Relaxed crystal structures

BaPd2Sb2 (I4/mmm), relaxed in PBE:
{"group": "I4/mmm", "cell": {"a": 4.776, "c": 11.162}, "sites": [["Ba", "2a", 0, 0, 0], ["Pd", "4d", 0, 0.5, 0.25], ["Sb", "4e", 0, 0, 0.3644]]}

LaGdSb (I4/mmm), relaxed in r2SCAN:
{"group": "I4/mmm", "cell": {"a": 4.646, "c": 17.711}, "sites": [["La", "4e", 0, 0, 0.178], ["Gd", "4c", 0, 0.5, 0], ["Sb", "4e", 0, 0, 0.3686]]}

LaYSb (I4/mmm), no spin, relaxed in r2SCAN:
{"group": "I4/mmm", "cell": {"a": 4.656, "c": 17.362}, "sites": [["La", "4e", 0, 0, 0.1779], ["Y", "4c", 0, 0.5, 0], ["Sb", "4e", 0, 0, 0.3713]]}

LaLuSb (I4/mmm), relaxed in r2SCAN:
{"group": "I4/mmm", "cell": {"a": 4.63, "c": 16.968}, "sites": [["La", "4e", 0, 0, 0.176], ["Lu", "4c", 0, 0.5, 0], ["Sb", "4e", 0, 0, 0.3737]]}

LaScSb (I4/mmm), no spin, relaxed in r2SCAN:
{"group": "I4/mmm", "cell": {"a": 4.544, "c": 16.756}, "sites": [["La", "4e", 0, 0, 0.1752], ["Sc", "4c", 0, 0.5, 0], ["Sb", "4e", 0, 0, 0.378]]}

LaMgSb (I4/mmm), relaxed in PBE:
{"group": "I4/mmm", "cell": {"a": 4.557, "c": 16.357}, "sites": [["La", "4e", 0, 0, 0.1668], ["Mg", "4c", 0, 0.5, 0], ["Sb", "4e", 0, 0, 0.3676]]}

La5ScSb3 (I4/mmm), relaxed in r2SCAN:
{"group": "I4/mmm", "cell": {"a": 4.59, "c": 54.033}, "sites": [["Sc", "4c", 0, 0.5, 0], ["La", "8g", 0, 0.5, 0.164], ["La", "4e", 0, 0, 0.0542], ["La", "4e", 0, 0, 0.2735], ["La", "4e", 0, 0, 0.3985], ["Sb", "4e", 0, 0, 0.1172], ["Sb", "4e", 0, 0, 0.2108], ["Sb", "4e", 0, 0, 0.4615]]}
